Relaxed surfaces of SO3 (I-42d)

Miller indices refer to the conventional cell with roughly a = 10.4 Å, c = 4.1 Å. A slab's termination, or an adsorbate's site, needn't be the most stable one. Unless it was free, the lattice is the bulk crystal's, which may come from another functional.

A (100) slab (24 O and 8 S atoms), relaxed in r2SCAN:
32
Lattice="4.086 0 0 0 10.8322 0 0 0 22.3547" pbc="T T F"
O 2.915 7.057 6.801
O 0.149 9.191 6.801
O 1.893 1.035 7.412
O 1.171 4.381 7.412
S 3.575 8.124 7.441
O 3.575 2.708 7.727
S 2.555 1.68 8.475
S 0.51 3.736 8.475
O 0.511 7.381 8.47
O 2.554 8.868 8.47
O 1.532 2.708 9.217
O 3.217 1.043 9.542
O 3.933 4.373 9.542
S 1.532 8.124 9.498
O 2.192 7.058 10.139
O 0.872 9.191 10.139
O 0.872 1.641 12.215
O 2.192 3.775 12.215
O 3.933 6.459 12.812
O 3.217 9.789 12.812
S 1.532 2.708 12.856
O 1.532 8.124 13.137
O 2.554 1.964 13.885
O 0.511 3.452 13.885
S 0.51 7.096 13.88
S 2.555 9.152 13.88
O 3.575 8.124 14.628
S 3.575 2.708 14.914
O 1.171 6.451 14.942
O 1.893 9.797 14.942
O 0.149 1.641 15.553
O 2.915 3.775 15.553

A (310) slab (36 O and 12 S atoms), relaxed in r2SCAN with the first 22 atoms held:
48
Lattice="4.086 0 0 2.043 17.1272 0 0 0 25.6243" pbc="T T F"
O 2.915 15.898 10.642
S 4.597 4.401 10.759
O 3.214 1.504 10.918
O 4.235 10.103 10.9
O 1.532 3.19 11.139
S 3.575 8.889 11.171
O 4.597 7.858 11.911
O 3.937 4.672 11.973
O 1.894 12.455 12.319
O 2.554 9.269 12.382
S 1.532 8.238 13.122
O 3.575 13.937 13.154
O 2.192 7.024 13.393
O 5.257 15.623 13.375
S 2.554 12.726 13.534
O 0.872 1.229 13.651
O 4.958 9.048 14.067
S 4.597 14.677 14.184
O 2.192 3.253 14.325
O 3.214 11.781 14.343
S 1.532 2.038 14.596
O 5.618 13.467 14.565
O 4.963 14.941 6.799
O 2.201 16.956 7.487
S 5.624 15.742 7.75
O 2.558 14.706 8.487
O 1.891 2.175 8.896
O 4.601 16.119 8.96
O 3.575 3.661 9.726
S 3.579 15.089 9.699
O 1.173 5.347 9.952
O 4.24 13.876 9.975
S 2.553 2.45 10.109
O 2.915 8.078 10.227
O 2.554 1.007 15.337
O 3.935 14.951 15.397
O 3.93 5.61 15.749
O 0.51 2.418 15.807
S 3.575 1.388 16.548
O 1.53 7.087 16.582
O 0.149 0.173 16.818
O 3.216 8.769 16.797
S 4.593 5.878 16.962
O 2.915 2.197 17.492
S 2.553 7.83 17.61
O 1.17 4.93 17.766
O 3.573 6.618 17.996
O 1.892 8.108 18.822

A (210) slab (60 O and 20 S atoms), relaxed in r2SCAN:
80
Lattice="4.086 0 0 0 24.2215 0 0 0 27.2288" pbc="T T F"
O 3.091 22.462 6.786
O 3.756 9.544 7.19
O 0.332 0.265 7.443
S 3.756 23.276 7.723
O 1.348 11.051 7.989
O 3.035 12.739 8.192
S 0.33 9.845 8.397
O 0.692 22.249 8.469
O 2.736 23.667 8.934
S 2.369 11.807 9.01
O 0.996 8.92 9.225
O 1.063 15.212 9.22
O 3.39 10.601 9.412
O 1.705 2.371 9.641
S 1.712 22.643 9.678
O 2.39 17.245 9.851
O 2.374 21.432 9.962
S 1.731 16.037 10.147
O 1.707 12.094 10.219
O 3.385 3.852 10.481
O 1.045 23.456 10.615
O 0.989 5.532 10.724
S 2.365 2.636 10.857
O 2.757 15.018 10.898
O 0.713 16.438 11.356
S 0.321 4.581 11.519
O 3.033 1.687 11.655
O 3.086 7.985 11.7
O 1.341 3.363 11.892
S 3.775 15.418 12.107
O 3.743 19.332 12.083
O 0.328 10.009 12.357
O 0.349 14.208 12.398
S 3.755 8.797 12.637
O 3.745 4.84 12.735
O 1.334 20.825 12.907
O 3.107 16.237 13.038
O 3.028 22.502 13.121
S 0.315 19.611 13.297
O 0.694 7.77 13.377
O 2.737 9.185 13.851
S 2.358 21.566 13.932
O 0.985 18.674 14.108
O 1.064 0.718 14.191
O 3.377 20.352 14.321
O 1.702 12.115 14.493
S 1.712 8.158 14.591
O 2.392 2.747 14.831
O 2.371 6.946 14.871
S 1.732 1.537 15.121
O 1.7 21.845 15.145
O 3.384 13.592 15.337
O 1.043 8.97 15.528
O 0.99 15.268 15.573
S 2.364 12.374 15.71
O 2.756 0.517 15.873
O 0.714 1.937 16.33
S 0.322 14.319 16.372
O 3.032 11.423 16.505
O 3.088 17.721 16.614
O 1.342 13.103 16.748
O 3.75 4.861 17.01
S 3.774 0.918 17.082
O 0.331 19.744 17.267
O 0.347 23.932 17.378
O 3.748 14.584 17.588
S 3.755 18.534 17.551
O 1.347 6.355 17.817
O 3.106 1.743 18.009
O 3.039 8.035 18.004
S 0.326 5.148 18.219
O 0.693 17.509 18.295
S 2.373 7.11 18.832
O 2.735 18.928 18.76
O 0.992 4.216 19.037
O 3.391 5.904 19.24
S 1.713 17.901 19.506
O 2.375 16.69 19.786
O 1.713 7.411 20.039
O 1.048 18.714 20.443

A (110) slab (24 O and 8 S atoms), relaxed in r2SCAN:
32
Lattice="4.086 0 0 2.043 7.6595 0 0 0 28.9585" pbc="T T F"
O 3.933 3.392 6.799
S 4.595 3.104 8.008
O 1.529 4.362 8.201
O 1.173 1.902 8.32
O 3.208 5.774 9.161
O 3.574 3.314 9.259
S 2.549 4.565 9.456
O 2.917 0.424 10.635
O 1.887 4.261 10.662
S 3.578 0.723 11.842
O 2.556 7.129 12.044
O 4.24 1.929 12.145
O 4.238 5.72 12.993
O 2.557 0.521 13.094
S 3.578 6.927 13.296
O 1.898 3.399 14.455
O 2.919 7.228 14.503
S 2.557 3.097 15.663
O 3.579 4.351 15.865
O 3.217 1.89 15.965
O 5.262 5.759 16.814
O 1.535 3.299 16.915
S 4.6 4.553 17.116
O 0.865 0.432 18.297
O 3.939 4.254 18.324
S 1.527 0.735 19.502
O 4.595 7.143 19.7
O 2.187 1.944 19.797
O 2.194 5.731 20.639
O 0.508 0.532 20.758
S 5.616 6.934 20.95
O 4.955 7.221 22.16
